Relaxed surfaces of MgHgTe2 (I-42d)

Miller indices refer to the conventional cell with roughly a = 6.5 Å, c = 13.0 Å. A slab's termination, or an adsorbate's site, needn't be the most stable one. Unless it was free, the lattice is the bulk crystal's, which may come from another functional.

A (110) slab (6 Hg, 6 Mg and 12 Te atoms), relaxed in r2SCAN+rVV10:
24
Lattice="7.9579 0 0 -2.7079 7.483 0 0 0 25.8096" pbc="T T F"
Te -0.016 2.813 6.889
Te 2.546 6.551 7.003
Hg 7.635 0.212 7.832
Mg 2.312 3.948 7.812
Hg -1.233 3.666 9.232
Mg 1.354 7.444 9.33
Te 4.043 2.736 9.545
Te -1.261 6.499 9.609
Te 2.704 6.524 11.637
Te 0.02 2.74 11.686
Hg 2.682 3.685 11.909
Mg -2.618 7.441 11.867
Mg -1.264 3.699 13.943
Hg 1.328 7.427 13.901
Te -1.334 6.482 14.124
Te 4.058 2.782 14.172
Te 0.093 2.758 16.201
Te 2.689 6.478 16.265
Mg 2.708 3.702 16.48
Hg -2.587 7.407 16.578
Mg 3.666 0.207 17.997
Hg 6.282 3.953 17.978
Te 3.9 2.809 18.807
Te -1.369 6.554 18.921

A (102) slab (10 Hg, 10 Mg and 20 Te atoms), relaxed in r2SCAN+rVV10:
40
Lattice="6.4636 0 0 0 18.3539 0 0 0 23.5604" pbc="T T F"
Te 1.595 4.592 6.913
Te 1.596 9.157 6.954
Te 1.529 13.706 7.035
Te 1.538 18.343 6.984
Mg 2.881 6.872 7.724
Hg 2.863 2.273 7.786
Mg 2.864 11.439 7.766
Hg 2.806 16.033 7.81
Mg 0.11 0.012 9.369
Hg 0.242 4.637 9.352
Hg 0.251 9.157 9.404
Mg 0.115 13.745 9.409
Te 5.015 2.317 9.533
Te 4.948 6.893 9.511
Te 4.985 11.457 9.487
Te 5.018 16.057 9.502
Te 1.703 0.067 11.7
Mg 3.374 2.319 11.765
Te 1.761 4.606 11.78
Mg 3.374 6.894 11.795
Hg 3.325 11.488 11.784
Te 1.636 13.783 11.78
Hg 3.325 16.079 11.776
Te 1.703 9.146 11.86
Te 4.948 2.32 14.05
Te 5.015 6.896 14.027
Te 5.018 11.51 14.059
Te 4.985 16.11 14.073
Hg 0.251 0.056 14.156
Hg 0.242 4.575 14.209
Mg 0.11 9.201 14.191
Mg 0.115 13.822 14.152
Hg 2.806 11.534 15.75
Mg 2.881 2.341 15.836
Hg 2.863 6.94 15.775
Mg 2.864 16.128 15.794
Te 1.529 13.861 16.526
Te 1.596 0.056 16.606
Te 1.595 4.621 16.647
Te 1.538 9.224 16.576

A (100) slab (8 Hg, 8 Mg and 16 Te atoms), relaxed in r2SCAN+rVV10:
32
Lattice="6.4636 0 0 0 13.029 0 0 0 27.2472" pbc="T T F"
Te 1.694 1.742 8.602
Hg 6.39 6.569 8.574
Te 4.55 4.669 8.659
Te 1.842 8.381 8.745
Te 4.864 11.242 8.703
Mg 6.447 0.064 9.905
Hg 3.208 12.974 10.122
Hg 0.063 3.354 10.231
Mg 3.178 6.486 10.335
Mg 6.457 9.729 10.398
Te 4.938 1.551 11.996
Te 1.616 4.904 12.025
Te 4.858 8.041 11.954
Te 1.515 11.476 12.017
Mg 3.254 3.217 13.49
Hg 3.296 9.724 13.55
Hg 0.064 6.562 13.698
Mg 0.022 0.04 13.757
Te 4.747 4.811 15.23
Te 4.848 11.382 15.222
Te 1.706 1.706 15.251
Te 1.626 8.245 15.293
Mg 3.225 6.557 16.849
Mg 6.41 9.801 16.912
Hg 3.295 12.932 17.017
Hg 6.44 3.312 17.125
Mg 3.215 3.193 17.342
Te 1.632 5.044 18.544
Te 5.074 7.905 18.502
Te 4.925 1.516 18.645
Te 1.318 11.617 18.588
Hg 3.158 9.718 18.673

A (001) slab (4 Hg, 4 Mg and 8 Te atoms), relaxed in r2SCAN+rVV10 with the first 6 atoms held:
16
Lattice="6.4636 0 0 0 6.4636 0 0 0 27.349" pbc="T T F"
Te 4.848 1.661 12.046
Te 1.616 4.803 12.046
Hg 0 0 13.674
Mg 3.232 3.232 13.674
Te 1.661 1.616 15.303
Te 4.803 4.848 15.303
Te 1.595 1.763 8.726
Te 4.869 4.701 8.726
Mg 0 0 9.996
Hg 3.232 0 10.073
Mg 0 3.232 10.415
Mg 3.232 0 16.955
Hg 0 3.232 16.951
Te 5.071 1.356 18.638
Te 1.393 5.108 18.638
Hg 3.232 3.232 18.758
